Relaxed structures from a DFT study of these cases:
- interstitial Cl in Ni5Al3 (Cmmm)
- Cl on Al's site in Ni5Al3 (Cmmm)
- off-center Cl on Ni's site in Ni5Al3 (Cmmm)

They can include metastable forms and reference structures, such as a clean host or a free molecule. Learned potentials proposed many of the starting structures, and made any amorphous part.

A periodic cell (Al72ClNi119), relaxed in r2SCAN:
192
Lattice="0 -7.413 -11.1975 0 -7.413 11.1975 -13.1223 -7.413 0" pbc="T T T"
Ni -11.292 -14.872 -9.262
Ni -8.004 -11.108 -9.304
Ni -5.11 -11.12 -9.335
Al -3.291 -9.493 -9.331
Ni -1.831 -7.444 -9.33
Al -9.738 -12.794 -9.227
Ni -11.483 -12.985 -7.493
Ni -9.836 -11.119 -7.466
Al -6.547 -11.116 -7.451
Ni -3.29 -11.123 -7.463
Ni -4.92 -9.267 -7.46
Ni -1.644 -9.277 -7.463
Al -3.284 -7.423 -7.459
Al -9.821 -14.848 -7.436
Ni -8.16 -12.978 -7.418
Ni -0.003 -7.433 -7.448
Ni -11.313 -14.829 -5.598
Ni -8.358 -14.827 -5.584
Al -13.118 -13.19 -5.601
Al -6.541 -13.188 -5.582
Al -9.845 -12.764 -5.603
Al -3.293 -12.765 -5.606
Ni -11.649 -11.133 -5.608
Ni -8.026 -11.123 -5.592
Ni -5.087 -11.117 -5.59
Ni -1.479 -11.127 -5.6
Al -9.835 -9.486 -5.608
Al -3.279 -9.48 -5.597
Al -6.559 -9.058 -5.596
Al -0.005 -9.061 -5.593
Ni -4.749 -7.421 -5.596
Ni -1.813 -7.415 -5.595
Ni -1.663 -12.984 -3.76
Ni -11.481 -9.297 -3.77
Ni -11.48 -16.671 -3.737
Ni -8.193 -16.676 -3.735
Al -9.841 -14.821 -3.734
Ni -6.553 -14.825 -3.731
Ni -11.482 -12.971 -3.735
Ni -8.196 -12.973 -3.732
Ni -4.911 -12.974 -3.727
Ni -9.838 -11.127 -3.737
Al -6.554 -11.122 -3.727
Ni -3.284 -11.12 -3.735
Al -0.001 -11.127 -3.748
Ni -8.196 -9.277 -3.733
Ni -4.919 -9.268 -3.731
Ni -1.643 -9.264 -3.735
Ni -6.562 -7.423 -3.735
Al -3.282 -7.411 -3.733
Ni -0.003 -7.409 -3.734
Ni -4.929 -5.564 -3.733
Ni -1.644 -5.557 -3.735
Al -0.003 -3.711 -3.74
Ni -11.686 -18.468 -1.897
Al -9.828 -16.869 -1.876
Al -6.554 -16.459 -1.871
Ni -11.308 -14.813 -1.868
Ni -8.365 -14.816 -1.87
Ni -4.744 -14.83 -1.869
Al -6.551 -13.184 -1.864
Al -0.067 -13.233 -1.918
Al -9.84 -12.755 -1.868
Al -3.277 -12.767 -1.868
Ni -11.659 -11.125 -1.872
Ni -8.025 -11.123 -1.865
Ni -5.084 -11.12 -1.863
Ni -1.473 -11.131 -1.912
Al -9.848 -9.495 -1.873
Al -3.283 -9.474 -1.873
Al -13.113 -9.054 -1.872
Al -6.561 -9.054 -1.864
Al -0.017 -9.023 -1.872
Ni -8.395 -7.428 -1.859
Ni -4.755 -7.411 -1.875
Ni -1.83 -7.392 -1.863
Al -6.571 -5.784 -1.874
Al -0.005 -5.771 -1.869
Al -3.292 -5.336 -1.868
Ni -1.469 -3.705 -1.868
Cl -11.401 -19.782 0
Ni -9.719 -18.47 0
Al -6.585 -18.532 0
Ni -4.933 -16.685 0
Ni -11.482 -16.633 0
Ni -8.173 -16.645 0
Al -9.833 -14.813 0
Ni -6.546 -14.812 0
Al -3.29 -14.844 0
Ni -11.483 -12.97 0
Ni -8.198 -12.968 0
Ni -4.896 -12.969 0
Ni -1.651 -12.996 0
Ni -9.844 -11.121 0
Al -6.552 -11.121 0
Ni -3.26 -11.116 0
Al -0.216 -10.991 0
Ni -11.491 -9.27 0
Ni -8.2 -9.279 0
Ni -4.906 -9.271 0
Ni -1.709 -9.183 0
Ni -13.117 -7.416 0
Al -9.886 -7.442 0
Ni -6.555 -7.434 0
Al -3.321 -7.373 0
Ni -0.008 -7.398 0
Ni -8.178 -5.589 0
Ni -4.956 -5.55 0
Ni -1.645 -5.548 0
Ni -3.295 -3.713 0
Al 0.001 -3.706 0
Ni -1.647 -1.87 0
Ni -11.686 -18.468 1.897
Al -9.828 -16.869 1.876
Al -6.554 -16.459 1.871
Ni -11.308 -14.813 1.868
Ni -8.365 -14.816 1.87
Ni -4.744 -14.83 1.869
Al -6.551 -13.184 1.864
Al -0.067 -13.233 1.918
Al -9.84 -12.755 1.868
Al -3.277 -12.767 1.868
Ni -11.659 -11.125 1.872
Ni -8.025 -11.123 1.865
Ni -5.084 -11.12 1.863
Ni -1.473 -11.131 1.912
Al -9.848 -9.495 1.873
Al -3.283 -9.474 1.873
Al -13.113 -9.054 1.872
Al -6.561 -9.054 1.864
Al -0.017 -9.023 1.872
Ni -8.395 -7.428 1.859
Ni -4.755 -7.411 1.875
Ni -1.83 -7.392 1.863
Al -6.571 -5.784 1.874
Al -0.005 -5.771 1.869
Al -3.292 -5.336 1.868
Ni -1.469 -3.705 1.868
Ni -11.48 -16.671 3.737
Ni -8.193 -16.676 3.735
Al -9.841 -14.821 3.734
Ni -6.553 -14.825 3.731
Ni -11.482 -12.971 3.735
Ni -8.196 -12.973 3.732
Ni -4.911 -12.974 3.727
Ni -9.838 -11.127 3.737
Al -6.554 -11.122 3.727
Ni -3.284 -11.12 3.735
Al -0.001 -11.127 3.748
Ni -8.196 -9.277 3.733
Ni -4.919 -9.268 3.731
Ni -1.643 -9.264 3.735
Ni -6.562 -7.423 3.735
Al -3.282 -7.411 3.733
Ni -0.003 -7.409 3.734
Ni -4.929 -5.564 3.733
Ni -1.644 -5.557 3.735
Al -0.003 -3.711 3.74
Ni -1.663 -12.984 3.76
Ni -11.481 -9.297 3.77
Ni -11.313 -14.829 5.598
Ni -8.358 -14.827 5.584
Al -13.118 -13.19 5.601
Al -6.541 -13.188 5.582
Al -9.845 -12.764 5.603
Al -3.293 -12.765 5.606
Ni -11.649 -11.133 5.608
Ni -8.026 -11.123 5.592
Ni -5.087 -11.117 5.59
Ni -1.479 -11.127 5.6
Al -9.835 -9.486 5.608
Al -3.279 -9.48 5.597
Al -6.559 -9.058 5.596
Al -0.005 -9.061 5.593
Ni -4.749 -7.421 5.596
Ni -1.813 -7.415 5.595
Al -9.821 -14.848 7.436
Ni -8.16 -12.978 7.418
Ni -0.003 -7.433 7.448
Ni -11.483 -12.985 7.493
Ni -9.836 -11.119 7.466
Al -6.547 -11.116 7.451
Ni -3.29 -11.123 7.463
Ni -4.92 -9.267 7.46
Ni -1.644 -9.277 7.463
Al -3.284 -7.423 7.459
Al -9.738 -12.794 9.227
Ni -11.292 -14.872 9.262
Ni -8.004 -11.108 9.304
Ni -5.11 -11.12 9.335
Al -3.291 -9.493 9.331
Ni -1.831 -7.444 9.33

A periodic cell (Al72ClNi119), relaxed in r2SCAN:
192
Lattice="0 -7.413 -11.1975 0 -7.413 11.1975 -13.1223 -7.413 0" pbc="T T T"
Al -9.77 -12.678 -9.351
Ni -1.799 -7.413 -9.366
Ni -7.99 -11.07 -9.331
Ni -5.091 -11.108 -9.343
Al -3.268 -9.485 -9.343
Cl -11.49 -14.826 -8.546
Ni -8.163 -12.909 -7.473
Ni -9.843 -11.111 -7.462
Al -6.527 -11.085 -7.462
Ni -3.293 -11.133 -7.466
Ni -4.897 -9.251 -7.467
Ni -1.655 -9.302 -7.468
Al -3.243 -7.413 -7.472
Al -9.516 -14.826 -7.402
Ni -11.504 -12.916 -7.4
Ni -0.138 -7.413 -7.372
Ni -11.264 -14.826 -5.57
Al -6.55 -13.169 -5.594
Al -9.816 -12.753 -5.584
Al -3.288 -12.762 -5.601
Ni -11.655 -11.114 -5.59
Ni -8.017 -11.104 -5.601
Ni -5.09 -11.11 -5.591
Ni -1.477 -11.128 -5.599
Al -9.841 -9.477 -5.596
Al -3.281 -9.483 -5.595
Al -0.019 -9.065 -5.563
Al -6.555 -9.04 -5.596
Ni -4.733 -7.413 -5.607
Ni -1.837 -7.413 -5.57
Al -0.019 -5.761 -5.563
Ni -8.315 -14.826 -5.495
Ni -11.476 -16.673 -3.736
Ni -8.186 -16.685 -3.719
Al -9.838 -14.826 -3.705
Ni -6.539 -14.826 -3.717
Ni -11.476 -12.979 -3.736
Ni -8.186 -12.967 -3.719
Ni -4.923 -12.966 -3.734
Ni -1.644 -12.976 -3.735
Ni -9.837 -11.12 -3.732
Al -6.563 -11.109 -3.729
Ni -3.282 -11.119 -3.734
Al -0.008 -11.12 -3.735
Ni -11.482 -9.268 -3.732
Ni -8.205 -9.26 -3.728
Ni -4.922 -9.265 -3.729
Ni -1.652 -9.266 -3.725
Ni -6.563 -7.413 -3.728
Al -3.295 -7.413 -3.723
Ni -0.001 -7.413 -3.73
Ni -4.922 -5.561 -3.729
Ni -1.652 -5.56 -3.725
Al -0.008 -3.706 -3.735
Al -13.116 -20.59 -1.872
Ni -11.652 -18.497 -1.892
Al -9.831 -16.885 -1.868
Al -6.553 -16.474 -1.864
Ni -11.314 -14.826 -1.86
Ni -8.354 -14.826 -1.858
Ni -4.75 -14.826 -1.871
Al -6.553 -13.178 -1.864
Al -9.831 -12.767 -1.868
Al -3.287 -12.759 -1.878
Ni -11.652 -11.155 -1.892
Ni -8.033 -11.112 -1.867
Ni -5.092 -11.113 -1.868
Ni -1.478 -11.115 -1.876
Al -9.853 -9.478 -1.866
Al -3.285 -9.477 -1.867
Al -13.116 -9.062 -1.872
Al -6.571 -9.046 -1.864
Al -0.006 -9.045 -1.873
Ni -4.753 -7.413 -1.866
Ni -1.821 -7.413 -1.863
Al -6.571 -5.78 -1.864
Al -0.006 -5.781 -1.873
Al -3.285 -5.349 -1.867
Ni -1.478 -3.711 -1.876
Ni -8.396 -7.413 -1.834
Ni -11.486 -20.316 -0.031
Ni -9.831 -18.509 -0.018
Ni -11.481 -16.674 -0.005
Ni -8.189 -16.668 0
Ni -4.913 -16.682 -0.006
Al -9.837 -14.826 0
Ni -6.542 -14.826 -0.004
Al -3.278 -14.826 -0.02
Ni -11.481 -12.978 -0.005
Ni -8.189 -12.984 0
Ni -4.913 -12.97 -0.006
Ni -1.652 -12.966 -0.038
Ni -9.831 -11.143 -0.018
Al -6.563 -11.118 -0.01
Ni -3.282 -11.114 -0.007
Al -0.011 -11.087 -0.021
Ni -11.486 -9.336 -0.031
Ni -8.216 -9.256 -0.006
Ni -4.919 -9.268 -0.006
Ni -1.652 -9.253 -0.001
Ni -6.538 -7.413 -0.007
Al -3.295 -7.413 0.004
Ni -0.001 -7.413 -0.001
Ni -8.216 -5.57 -0.006
Ni -4.919 -5.558 -0.006
Ni -1.652 -5.573 -0.001
Ni -3.282 -3.712 -0.007
Al -0.011 -3.739 -0.021
Ni -1.652 -1.86 -0.038
Al -9.949 -7.413 0.064
Al -0.09 -13.096 1.795
Al -9.77 -9.561 1.846
Ni -8.312 -7.413 1.799
Al -0.09 -1.73 1.795
Ni -11.662 -18.55 1.856
Al -9.847 -16.896 1.865
Al -13.116 -16.457 1.864
Al -6.542 -16.444 1.864
Ni -11.303 -14.826 1.865
Ni -8.373 -14.826 1.867
Ni -4.716 -14.826 1.864
Al -13.116 -13.195 1.864
Al -6.542 -13.208 1.864
Al -9.847 -12.756 1.865
Al -3.268 -12.755 1.855
Ni -7.99 -11.169 1.867
Ni -11.662 -11.102 1.856
Ni -5.091 -11.131 1.855
Ni -1.488 -11.076 1.856
Al -3.301 -9.469 1.867
Al -6.55 -9.078 1.856
Ni -4.768 -7.413 1.871
Ni -1.815 -7.413 1.866
Al -6.55 -5.748 1.856
Al -3.301 -5.357 1.867
Ni -1.488 -3.75 1.856
Ni -11.483 -16.675 3.732
Ni -8.201 -16.673 3.734
Al -9.841 -14.826 3.734
Ni -6.554 -14.826 3.734
Ni -11.483 -12.977 3.732
Ni -8.201 -12.979 3.734
Ni -4.897 -12.988 3.73
Ni -1.655 -12.937 3.729
Al -6.527 -11.154 3.736
Ni -9.843 -11.128 3.736
Ni -3.293 -11.106 3.731
Al -0.01 -11.101 3.731
Ni -8.163 -9.33 3.724
Ni -4.938 -9.263 3.733
Ni -1.646 -9.258 3.731
Ni -6.577 -7.413 3.732
Al -3.289 -7.413 3.732
Ni 0 -7.413 3.733
Ni -4.938 -5.563 3.733
Ni -1.646 -5.568 3.731
Al -0.01 -3.725 3.731
Ni -11.504 -9.323 3.798
Ni -11.308 -14.826 5.602
Ni -8.377 -14.826 5.604
Al -6.555 -13.199 5.602
Al -9.841 -12.762 5.602
Al -3.281 -12.756 5.603
Ni -11.655 -11.125 5.608
Ni -8.017 -11.135 5.597
Ni -5.09 -11.129 5.607
Ni -1.477 -11.111 5.599
Al -9.816 -9.487 5.613
Al -3.288 -9.477 5.597
Al -6.55 -9.07 5.604
Al -0.001 -9.049 5.6
Ni -4.759 -7.413 5.593
Ni -1.816 -7.413 5.597
Al -0.001 -5.777 5.6
Al -9.845 -14.826 7.476
Ni -11.482 -12.971 7.465
Ni -8.205 -12.98 7.469
Ni -9.837 -11.119 7.466
Al -6.563 -11.13 7.469
Ni -3.282 -11.12 7.464
Ni -4.923 -9.274 7.464
Ni -1.644 -9.263 7.462
Al -3.295 -7.413 7.455
Ni 0 -7.413 7.465
Ni -11.318 -14.826 9.344
Al -9.853 -12.761 9.331
Ni -8.033 -11.127 9.331
Ni -5.092 -11.126 9.329
Al -3.287 -9.48 9.32
Ni -1.821 -7.413 9.3
Ni -13.113 -14.826 11.174
Al -6.563 -11.121 11.188
